Relaxed structures from a DFT study of these cases:
- an In vacancy near the interface of amorphous HfO2 on amorphous In3GaZn2O8
- an In vacancy with added H near the interface of amorphous HfO2 on amorphous In3GaZn2O8

They can include metastable forms and reference structures, such as a clean host or a free molecule. Learned potentials proposed many of the starting structures, and made any amorphous part.

A periodic cell (Ga10Hf40In29O160Zn20, charge +3), relaxed in r2SCAN:
259
Lattice="11 0 0 0 11 0 0 0 26.6804" pbc="T T T"
O 7.904 0.937 0.019
O 4.347 5.745 0.336
In 1.71 9.251 0.26
O 5.048 0.033 0.533
Ga 0.838 4.091 0.749
O 3.462 8.265 0.727
O 10.496 5.4 0.923
In 9.636 1.834 0.966
Zn 5.007 1.903 1.082
O 0.37 7.806 1.148
O 7.001 5.328 1.431
Zn 6.904 7.414 1.444
O 7.401 9.623 1.482
O 8.835 7.347 1.615
In 9.624 9.395 1.785
O 0.571 2.621 1.928
O 0.689 10.241 1.896
In 1.883 0.971 1.962
O 1.932 5.066 1.99
In 4.824 9.514 1.957
Zn 7.172 0.448 2.121
In 3.647 6.516 2.114
O 3.555 2.179 2.442
Zn 5.908 4.129 2.424
In 8.874 5.251 2.357
Ga 0.718 6.463 2.42
O 9.175 0.4 2.483
O 6.414 2.282 2.498
O 9.123 3.191 2.808
O 5.381 7.624 2.763
O 3.117 10.433 2.937
Zn 3.011 3.823 3.309
O 2.1 7.358 3.303
O 4.604 5.025 3.474
O 5.793 10.739 3.5
O 10.485 5.924 3.676
In 1.508 9.272 3.683
Zn 4.229 0.863 3.842
O 10.24 9.102 3.881
Zn 7.702 2.382 3.973
In 10.988 3.383 3.996
O 0.65 1.284 4.276
O 7.869 5.619 4.269
In 9.915 0.124 4.529
In 5.768 6.572 4.659
In 9.225 7.394 4.663
O 1.84 3.979 4.805
O 7.26 8.086 4.943
O 7.986 0.692 5.002
In 6.611 9.959 5.305
O 3.482 1.365 5.502
O 3.843 6.935 5.65
O 7.055 3.083 5.717
O 9.813 3.663 5.684
O 1.838 9.413 5.728
Ga 8.126 4.622 5.85
In 1.517 1.131 6.221
In 2.62 5.297 6.213
O 4.709 9.752 6.315
O 6.276 5.451 6.396
O 10.634 0.042 6.546
O 9.935 7.943 6.535
Ga 3.322 8.504 6.455
Ga 4.233 0.441 6.919
Zn 5.492 3.576 6.853
In 7.628 1.416 7.029
Zn 0.354 9.175 7.006
O 7.354 10.365 7.237
O 5.54 1.615 7.447
O 3.836 4.23 7.477
O 8.783 5.322 7.456
O 1.014 5.585 7.482
In 10.585 3.988 7.705
O 0.878 2.275 7.927
Ga 9.136 7.073 7.899
O 2.721 0.325 7.962
O 9.093 2.329 8.129
O 2.693 8.101 8.139
Zn 6.411 6.023 8.183
In 10.347 0.595 8.588
O 7.513 7.566 8.68
O 6.324 4.048 8.775
O 0.51 9.788 8.894
Zn 1.454 6.711 9.03
In 6.991 9.644 9.121
Zn 2.187 1.899 9.327
O 10.384 7.034 9.259
Zn 5.396 1.279 9.476
In 4.259 4.528 9.586
In 2.674 9.666 9.555
O 4.9 10.347 9.636
O 7.269 1.224 9.686
O 5.35 6.332 9.714
O 9.034 10.062 9.725
In 8.014 3.406 9.778
O 10.033 4.267 9.8
O 4.006 2.466 9.898
O 2.428 5.431 10.062
Ga 10.482 8.812 10.236
O 10.469 1.201 10.563
O 1.297 7.927 10.596
O 2.364 0.458 10.751
Ga 9.767 5.945 10.793
O 1.684 2.893 11.149
In 6.839 7.052 11.067
In 8.517 0.592 11.244
O 7.982 5.295 11.172
O 6.613 9.119 11.178
O 9.146 7.703 11.307
In 10.625 3.077 11.611
Ga 5.056 10.052 11.625
O 3.285 9.402 11.726
O 8.511 2.715 11.767
Zn 0.817 0.403 11.88
In 3.648 1.98 11.973
In 2.066 4.864 12.024
O 10.973 9.647 12.017
O 4.06 4.119 12.06
O 10.886 5.245 12.139
O 5.459 0.861 12.22
O 5.472 6.793 12.652
In 1.568 8.284 12.684
Zn 8.076 4.251 12.921
O 10.796 1.488 13.145
In 9.254 8.793 13.099
O 8.201 10.727 13.069
Ga 5.007 5.148 13.236
O 2.274 6.424 13.45
O 2.588 0.986 13.509
O 5.218 9.839 13.671
O 6.396 4.062 13.757
O 10.789 7.53 13.848
O 1.224 3.849 13.861
Zn 5.914 8.032 14.052
Hf 6.368 0.416 14.223
O 7.797 7.857 14.16
Zn 3.369 10.341 14.295
O 9.292 4.621 14.378
Hf 0.128 5.636 14.362
Zn 9.723 0.693 14.6
Hf 1.212 1.996 14.681
O 2.272 8.749 14.691
O 4.351 5.295 14.996
O 5.213 1.927 15.064
O 8.064 0.431 15.419
Hf 3.13 6.95 15.383
O 0.46 10.965 15.359
O 10.377 2.415 15.597
Zn 8.373 6.766 15.56
Hf 5.836 3.912 15.739
O 4.893 7.967 15.698
O 1.54 5.811 15.949
O 2.453 2.399 16.201
O 3.094 10.759 16.248
O 5.833 10.759 16.162
O 7.04 5.438 16.334
O 10.043 5.977 16.254
O 7.502 2.817 16.374
Hf 9.252 3.914 16.401
Hf 1.364 9.739 16.649
Hf 4.347 1.219 16.829
O 7.638 7.938 17.061
Hf 5.807 8.945 17.2
Hf 7.796 0.941 17.337
O 4.673 3.399 17.317
O 2.492 7.837 17.306
O 10.803 8.316 17.366
O 0.12 4.069 17.567
Hf 0.667 6.46 17.694
O 9.485 10.705 17.667
Hf 2.018 3.332 17.898
O 9.252 2.096 18.246
O 8.646 4.676 18.221
O 5.944 1.274 18.309
Hf 7.075 6.072 18.306
Hf 9.043 8.828 18.334
O 5.314 7.379 18.433
O 4.483 9.897 18.515
O 7.227 10.035 18.517
O 1.301 10.675 18.453
O 3.361 1.887 18.655
O 2.179 5.17 18.742
O 0.902 2.139 19.12
Hf 10.497 0.561 19.237
O 6.025 4.791 19.285
Hf 5.225 2.987 19.425
Hf 10.082 3.67 19.442
Hf 3.589 8.145 19.363
O 10.681 5.855 19.496
O 8.353 7.188 19.481
O 1.47 7.705 19.732
O 10.015 9.489 19.998
Hf 5.905 10.688 20.037
Hf 2.513 0.666 20.073
O 6.834 2.463 20.491
O 4.533 1.048 20.711
O 9.837 1.936 20.711
O 8.725 4.488 20.728
Hf 1.529 5.771 20.659
O 3.616 6.58 20.658
O 2.722 9.693 20.721
O 5.092 9.037 20.912
O 0.654 0.177 21.001
O 0.496 3.984 21.045
O 4.295 3.702 21.124
Hf 9.288 6.345 21.137
Hf 0.703 9.071 21.196
O 7.342 10.679 21.381
O 2.31 1.921 21.703
O 0.094 6.972 21.882
Hf 7.497 3.493 22.007
Hf 0.333 2.13 22.086
O 8.036 7.619 22.091
Hf 4.394 5.494 22.219
O 6.41 5.207 22.372
Hf 4.149 2.151 22.645
O 2.26 5.631 22.551
Hf 3.908 9.132 22.59
Hf 8.209 9.536 22.658
O 1.962 8.557 22.821
O 10.221 9.411 22.798
O 4.196 0.033 23.111
O 8.842 5.35 23.082
O 6.196 2.356 23.254
O 8.885 2.607 23.298
O 4.808 7.366 23.279
O 4.04 4.048 23.622
O 0.611 0.666 23.73
O 0.433 3.243 23.817
Hf 7.249 6.589 23.792
Hf 1.347 6.865 23.831
O 7.263 8.651 24.256
O 8.602 10.915 24.279
Hf 9.726 4.192 24.547
O 3.214 1.839 24.557
Hf 7.51 1.711 24.693
Hf 10.508 10.25 24.692
O 6.127 0.188 24.936
O 10.924 5.903 24.908
O 3.742 9.198 24.86
O 5.752 5.788 24.997
O 2.803 6.299 25.061
O 0.576 8.495 25.246
Hf 4.119 0.12 25.258
Hf 1.175 1.898 25.272
O 8.056 3.492 25.531
O 8.392 6.271 25.494
Hf 3.862 4.314 25.595
Hf 4.48 7.38 25.589
Hf 7.286 9.867 26.039
O 10.831 0.575 26.206
O 10.607 3.13 26.211
O 9.285 9.143 26.228
O 2.179 3.502 26.301
Zn 6.776 4.708 26.301
O 5.306 3.158 26.358
Hf 10.027 7.102 26.351
O 2.377 0.311 26.51
O 6.045 8.29 26.562

A periodic cell (Ga10Hf40In29O160Zn20, charge +2, net moment 1 μB), relaxed in r2SCAN:
259
Lattice="11 0 0 0 11 0 0 0 26.6804" pbc="T T T"
In 1.713 9.232 0.242
O 4.343 5.735 0.337
O 5.051 0.016 0.51
Ga 0.825 4.076 0.741
O 3.463 8.255 0.737
O 10.504 5.395 0.936
In 9.623 1.819 0.955
Zn 5.057 1.883 1.06
O 0.396 7.787 1.143
O 6.983 5.29 1.436
Zn 6.887 7.37 1.405
O 7.386 9.646 1.478
O 8.835 7.337 1.584
In 9.573 9.398 1.789
In 1.895 0.95 1.883
O 0.574 2.598 1.92
In 4.865 9.502 1.941
O 0.661 10.235 1.869
O 1.932 5.057 1.975
In 3.642 6.513 2.112
Zn 7.18 0.429 2.205
In 8.865 5.263 2.337
O 3.558 2.155 2.392
Ga 0.709 6.444 2.413
O 9.187 0.413 2.516
O 6.39 2.268 2.519
Zn 5.895 4.116 2.46
O 9.111 3.196 2.779
O 5.384 7.609 2.781
O 3.112 10.419 2.89
Zn 2.99 3.792 3.233
O 2.088 7.33 3.332
O 4.571 5.014 3.494
In 1.492 9.263 3.618
O 5.769 10.706 3.551
O 10.485 5.912 3.687
Zn 4.214 0.856 3.804
O 10.223 9.079 3.885
Zn 7.726 2.356 3.956
In 10.946 3.363 3.971
O 7.865 5.646 4.236
O 0.596 1.283 4.31
In 9.906 0.085 4.559
O 1.822 3.903 4.743
In 5.767 6.575 4.657
In 9.245 7.375 4.706
O 7.985 0.663 5.032
O 7.279 8.07 5.041
In 6.603 9.944 5.328
O 3.483 1.391 5.474
O 9.733 3.65 5.647
O 6.993 3.061 5.658
O 3.811 6.93 5.667
O 1.832 9.484 5.662
Ga 8.059 4.61 5.792
In 2.547 5.275 6.093
In 1.507 1.146 6.197
O 6.259 5.418 6.343
Ga 3.279 8.53 6.368
O 4.688 9.749 6.363
O 10.64 0.003 6.6
O 10.029 7.935 6.576
Zn 5.343 3.599 6.679
Ga 4.242 0.479 6.883
In 7.558 1.448 7.012
Zn 0.44 9.181 7.057
O 0.896 5.495 7.316
O 7.285 10.389 7.284
O 3.727 4.234 7.444
O 8.748 5.362 7.442
O 5.497 1.674 7.472
In 10.498 3.944 7.657
O 2.711 0.385 7.92
O 0.805 2.254 7.921
Ga 9.303 7.06 7.962
O 2.482 8.197 8.04
O 8.998 2.38 8.131
Zn 6.757 5.967 8.089
In 10.285 0.649 8.574
O 4.905 7.311 8.648
Zn 1.523 6.589 8.761
O 7.675 7.522 8.771
O 0.495 9.775 9.022
In 6.938 9.514 9.092
O 6.2 4.452 9.153
Zn 2.112 1.995 9.326
O 10.582 7.118 9.388
In 2.693 9.828 9.398
Zn 5.359 1.237 9.465
In 4.135 4.431 9.512
O 4.854 10.325 9.618
O 8.917 10.13 9.708
O 7.196 1.432 9.779
O 9.978 4.306 9.796
O 3.944 2.408 9.897
In 7.932 3.476 9.854
O 4.718 7.267 9.856
O 2.596 5.711 10.094
Ga 10.272 8.926 10.214
O 10.404 1.194 10.554
O 2.362 0.438 10.824
Ga 9.807 5.956 10.801
O 1.653 2.953 11.109
O 6.502 9.055 11.12
In 8.423 0.664 11.256
O 8.035 5.367 11.279
O 9.208 7.77 11.381
O 3.137 9.249 11.512
In 10.629 3.057 11.649
Ga 4.965 10.011 11.612
In 7.146 7.184 11.659
O 8.53 2.754 11.821
Zn 0.736 0.36 11.851
O 0.102 9.496 11.886
In 3.622 1.983 12
O 4.036 4.117 12.027
In 2.068 4.906 11.973
O 10.94 5.328 12.129
O 5.41 0.812 12.2
O 5.337 6.804 12.622
In 1.609 8.377 12.862
Zn 8.09 4.241 12.99
O 8.137 10.629 13.001
O 10.818 1.452 13.154
Ga 4.955 5.139 13.233
In 9.342 8.889 13.213
O 2.256 6.47 13.434
O 2.634 1.012 13.572
O 5.127 9.787 13.607
O 6.371 4.094 13.728
O 1.219 3.886 13.837
O 10.819 7.63 13.938
O 7.743 7.67 13.871
Zn 5.827 8.014 14.098
Hf 6.338 0.376 14.216
O 9.326 4.664 14.373
Hf 0.147 5.664 14.373
Zn 3.397 10.423 14.434
Hf 1.198 2.055 14.678
Zn 9.79 0.728 14.757
O 2.356 8.768 14.77
O 5.243 1.918 15.04
O 4.324 5.281 14.991
O 0.476 10.88 15.336
O 8.049 0.43 15.375
Zn 8.328 6.744 15.495
Hf 3.15 6.941 15.451
O 10.45 2.426 15.662
Hf 5.865 3.905 15.728
O 4.916 7.931 15.75
O 1.547 5.797 15.948
O 5.773 10.707 16.092
O 2.473 2.436 16.198
O 10.062 6.016 16.22
O 7.544 2.829 16.32
O 7.003 5.472 16.308
O 3.071 10.792 16.337
Hf 9.302 3.931 16.397
Hf 1.355 9.734 16.696
Hf 4.349 1.251 16.833
O 7.677 7.977 16.971
Hf 5.833 8.955 17.24
Hf 7.82 0.969 17.321
O 4.719 3.399 17.295
O 2.507 7.816 17.324
O 10.818 8.31 17.384
O 0.116 4.12 17.598
O 9.498 10.709 17.636
Hf 0.647 6.435 17.708
Hf 1.995 3.335 17.907
O 8.64 4.673 18.178
O 5.96 1.282 18.268
O 9.229 2.088 18.271
Hf 7.093 6.033 18.309
Hf 9.048 8.83 18.319
O 5.336 7.399 18.444
O 4.502 9.912 18.533
O 7.238 10.05 18.504
O 1.285 10.68 18.479
O 3.367 1.913 18.655
O 2.186 5.169 18.75
O 0.887 2.143 19.117
Hf 10.479 0.57 19.245
O 6 4.819 19.297
Hf 5.247 3.013 19.425
Hf 10.038 3.689 19.441
Hf 3.612 8.154 19.389
O 10.673 5.878 19.51
O 8.345 7.206 19.457
O 1.483 7.716 19.744
O 10.012 9.499 19.985
Hf 5.91 10.718 20.046
Hf 2.505 0.681 20.074
O 6.827 2.427 20.482
O 4.517 1.046 20.708
O 9.819 1.952 20.716
O 8.689 4.52 20.713
Hf 1.524 5.78 20.664
O 3.627 6.589 20.669
O 2.719 9.71 20.729
O 5.095 9.056 20.919
O 0.642 0.191 21.004
O 0.473 3.999 21.041
O 4.307 3.701 21.128
Hf 9.282 6.361 21.138
Hf 0.702 9.08 21.195
O 7.349 10.676 21.382
O 2.3 1.938 21.697
O 0.092 6.982 21.887
Hf 7.486 3.472 21.982
Hf 0.318 2.148 22.08
O 8.014 7.622 22.081
Hf 4.402 5.495 22.223
O 6.415 5.197 22.384
O 2.258 5.635 22.549
Hf 4.146 2.155 22.641
Hf 3.903 9.134 22.592
Hf 8.201 9.532 22.667
O 1.958 8.562 22.822
O 10.214 9.408 22.793
O 4.191 0.035 23.106
O 8.864 5.379 23.076
O 6.186 2.354 23.244
O 8.884 2.618 23.28
O 4.802 7.368 23.28
O 4.031 4.051 23.622
O 0.598 0.673 23.717
O 0.428 3.255 23.814
Hf 7.258 6.585 23.799
Hf 1.341 6.865 23.832
O 7.273 8.643 24.271
O 8.606 10.921 24.264
O 3.204 1.838 24.549
Hf 9.713 4.212 24.544
Hf 7.513 1.711 24.681
Hf 10.501 10.255 24.688
O 6.128 0.186 24.919
O 10.93 5.904 24.923
O 3.736 9.197 24.859
O 5.754 5.791 24.998
O 2.795 6.3 25.062
Hf 4.121 0.121 25.245
O 0.568 8.498 25.239
Hf 1.163 1.906 25.252
O 8.044 3.505 25.504
O 8.402 6.256 25.497
Hf 3.854 4.31 25.595
Hf 4.48 7.374 25.584
Hf 7.273 9.884 26.066
O 10.833 0.582 26.195
O 10.595 3.133 26.205
O 9.282 9.152 26.229
O 5.299 3.142 26.331
O 2.175 3.49 26.302
Zn 6.756 4.685 26.304
Hf 10.022 7.112 26.362
O 2.372 0.293 26.485
O 6.024 8.291 26.564
O 7.912 0.956 26.663

A periodic cell (Ga10Hf40In29O160Zn20, charge +1, net moment 2 μB), relaxed in r2SCAN:
259
Lattice="11 0 0 0 11 0 0 0 26.6804" pbc="T T T"
In 1.719 9.23 0.24
O 4.348 5.735 0.329
O 5.062 0.015 0.496
Ga 0.827 4.079 0.738
O 3.47 8.253 0.723
O 10.503 5.394 0.926
In 9.621 1.82 0.961
Zn 5.085 1.879 1.064
O 0.399 7.785 1.133
O 6.994 5.284 1.434
Zn 6.891 7.363 1.405
O 7.387 9.658 1.479
O 8.837 7.339 1.569
In 9.578 9.397 1.79
In 1.904 0.951 1.873
O 0.583 2.596 1.914
In 4.877 9.501 1.93
O 0.667 10.235 1.858
O 1.937 5.061 1.965
In 3.651 6.512 2.108
Zn 7.195 0.422 2.262
In 8.877 5.262 2.341
O 3.57 2.156 2.381
Ga 0.719 6.449 2.409
O 9.197 0.408 2.519
O 6.407 2.264 2.536
Zn 5.918 4.112 2.478
O 9.118 3.19 2.773
O 5.391 7.609 2.773
O 3.12 10.419 2.861
Zn 3.007 3.793 3.232
O 2.098 7.344 3.309
O 4.582 5.02 3.479
In 1.5 9.275 3.616
O 5.763 10.698 3.553
O 10.492 5.924 3.677
Zn 4.209 0.852 3.8
O 10.231 9.075 3.875
Zn 7.738 2.379 3.995
In 10.963 3.34 3.971
O 7.874 5.636 4.231
O 0.594 1.262 4.308
In 9.901 0.07 4.577
O 1.833 3.919 4.726
In 5.773 6.577 4.662
In 9.258 7.371 4.712
O 7.981 0.662 5.037
O 7.294 8.079 4.995
In 6.599 9.938 5.33
O 3.46 1.354 5.462
O 9.744 3.636 5.626
O 3.805 6.927 5.643
O 1.86 9.504 5.645
O 7.01 3.068 5.702
Ga 8.07 4.615 5.803
In 2.56 5.262 6.11
In 1.5 1.082 6.201
O 6.293 5.463 6.351
Ga 3.288 8.513 6.378
O 4.694 9.73 6.376
O 10.061 7.925 6.568
O 10.646 10.956 6.602
Ga 4.231 0.464 6.877
Zn 5.421 3.645 6.862
In 7.541 1.427 7.045
Zn 0.497 9.14 7.088
O 0.895 5.489 7.313
O 7.268 10.364 7.279
O 8.795 5.344 7.428
O 5.478 1.655 7.462
O 3.737 4.29 7.489
In 10.514 3.921 7.643
O 2.709 0.37 7.921
O 0.812 2.233 7.91
Ga 9.352 7.033 7.954
O 2.381 8.225 7.996
O 9.026 2.348 8.11
Zn 6.766 5.971 8.121
In 10.279 0.614 8.575
Zn 1.515 6.582 8.771
O 7.754 7.495 8.787
O 6.238 4.265 8.94
O 5.056 7.723 8.871
In 6.813 9.445 9.046
O 0.476 9.779 9.057
Zn 2.142 2.06 9.299
O 10.591 7.108 9.406
In 2.685 9.822 9.411
Zn 5.325 1.312 9.465
In 4.181 4.595 9.542
O 7.18 1.422 9.728
O 5.307 6.728 9.722
O 8.863 10.105 9.672
O 4.803 10.411 9.652
In 7.957 3.442 9.822
O 9.987 4.292 9.792
O 3.941 2.522 9.895
O 2.55 5.761 10.136
Ga 10.211 8.909 10.201
O 10.354 1.178 10.552
O 2.338 0.475 10.824
Ga 9.771 5.943 10.801
O 1.631 2.961 11.115
O 6.512 9.141 11.137
In 8.358 0.621 11.218
O 7.978 5.33 11.213
In 6.994 7.152 11.337
O 9.118 7.734 11.348
O 3.113 9.274 11.525
In 10.603 3.037 11.638
Ga 4.947 10.055 11.609
Zn 0.69 0.338 11.807
O 8.503 2.736 11.816
O 0.04 9.477 11.878
In 3.607 2.021 11.984
O 4.029 4.16 12.031
In 2.039 4.916 11.974
O 10.894 5.315 12.14
O 5.405 0.856 12.21
O 5.368 6.816 12.61
In 1.575 8.385 12.853
Zn 8.071 4.258 12.959
O 8.135 10.66 13.012
O 10.837 1.448 13.145
Ga 4.96 5.169 13.235
In 9.262 8.838 13.167
O 2.245 6.487 13.436
O 2.656 1.05 13.585
O 5.118 9.815 13.605
O 6.363 4.104 13.734
O 1.216 3.903 13.847
O 10.794 7.622 13.913
O 7.744 7.7 13.966
Zn 5.859 8.036 14.053
Hf 6.339 0.39 14.206
O 9.296 4.673 14.372
Hf 0.125 5.671 14.367
Zn 3.385 10.436 14.419
Zn 9.78 0.73 14.713
Hf 1.196 2.064 14.668
O 2.327 8.788 14.766
O 4.32 5.3 14.993
O 5.243 1.929 15.051
O 0.476 10.912 15.348
O 8.051 0.445 15.376
Hf 3.144 6.96 15.433
Zn 8.329 6.747 15.513
O 10.434 2.437 15.645
Hf 5.856 3.917 15.726
O 4.911 7.957 15.717
O 1.542 5.816 15.944
O 5.785 10.722 16.101
O 2.466 2.436 16.202
O 10.058 6.014 16.227
O 7.533 2.837 16.332
O 6.994 5.474 16.323
O 3.077 10.791 16.337
Hf 9.293 3.931 16.386
Hf 1.351 9.749 16.683
Hf 4.349 1.256 16.827
O 7.663 7.966 17.009
Hf 5.826 8.952 17.219
Hf 7.815 0.968 17.313
O 4.706 3.411 17.3
O 2.51 7.825 17.325
O 10.814 8.316 17.383
O 0.117 4.12 17.595
O 9.496 10.709 17.638
Hf 0.645 6.441 17.699
Hf 1.997 3.34 17.904
O 8.639 4.675 18.18
O 5.955 1.289 18.27
O 9.23 2.088 18.269
Hf 7.093 6.037 18.313
Hf 9.043 8.834 18.322
O 5.321 7.398 18.432
O 4.502 9.911 18.53
O 7.235 10.057 18.502
O 1.285 10.685 18.479
O 3.364 1.917 18.657
O 2.185 5.176 18.749
O 0.887 2.147 19.118
Hf 10.479 0.574 19.239
O 5.995 4.826 19.307
Hf 5.245 3.019 19.419
Hf 10.038 3.691 19.431
Hf 3.604 8.156 19.369
O 10.674 5.88 19.509
O 8.347 7.207 19.468
O 1.477 7.721 19.743
O 10.009 9.504 19.99
Hf 5.91 10.72 20.036
Hf 2.503 0.685 20.069
O 6.825 2.433 20.481
O 4.517 1.05 20.706
O 9.818 1.954 20.714
O 8.693 4.52 20.713
Hf 1.522 5.784 20.658
O 3.623 6.598 20.666
O 2.72 9.713 20.725
O 5.099 9.06 20.916
O 0.642 0.195 21.003
O 0.473 4.003 21.04
O 4.301 3.704 21.124
Hf 9.286 6.361 21.136
Hf 0.703 9.085 21.192
O 7.347 10.677 21.379
O 2.3 1.941 21.696
O 0.094 6.986 21.888
Hf 7.487 3.476 21.978
Hf 0.317 2.152 22.074
O 8.019 7.624 22.084
Hf 4.402 5.499 22.213
O 6.415 5.201 22.379
O 2.26 5.637 22.544
Hf 4.147 2.159 22.634
Hf 3.907 9.136 22.581
Hf 8.201 9.536 22.665
O 1.96 8.565 22.818
O 10.216 9.41 22.793
O 4.19 0.038 23.099
O 8.864 5.379 23.075
O 6.186 2.359 23.24
O 8.887 2.62 23.276
O 4.804 7.369 23.274
O 4.035 4.058 23.618
O 0.598 0.676 23.715
O 0.429 3.258 23.811
Hf 7.26 6.589 23.796
Hf 1.344 6.869 23.826
O 7.272 8.649 24.269
O 8.61 10.926 24.257
O 3.206 1.844 24.543
Hf 9.714 4.216 24.542
Hf 7.517 1.715 24.675
Hf 10.501 10.258 24.687
O 6.132 0.19 24.908
O 10.932 5.907 24.917
O 3.744 9.2 24.852
O 5.759 5.793 24.995
O 2.798 6.304 25.057
Hf 4.125 0.125 25.237
Hf 1.163 1.908 25.249
O 0.57 8.503 25.235
O 8.044 3.511 25.496
O 8.404 6.259 25.49
Hf 3.86 4.309 25.591
Hf 4.485 7.376 25.579
Hf 7.272 9.895 26.071
O 10.835 0.585 26.193
O 10.595 3.133 26.203
O 9.281 9.158 26.225
O 5.302 3.138 26.328
O 2.175 3.494 26.294
Zn 6.755 4.685 26.304
Hf 10.022 7.115 26.359
O 2.375 0.294 26.474
O 7.918 0.962 26.65
O 6.03 8.292 26.565
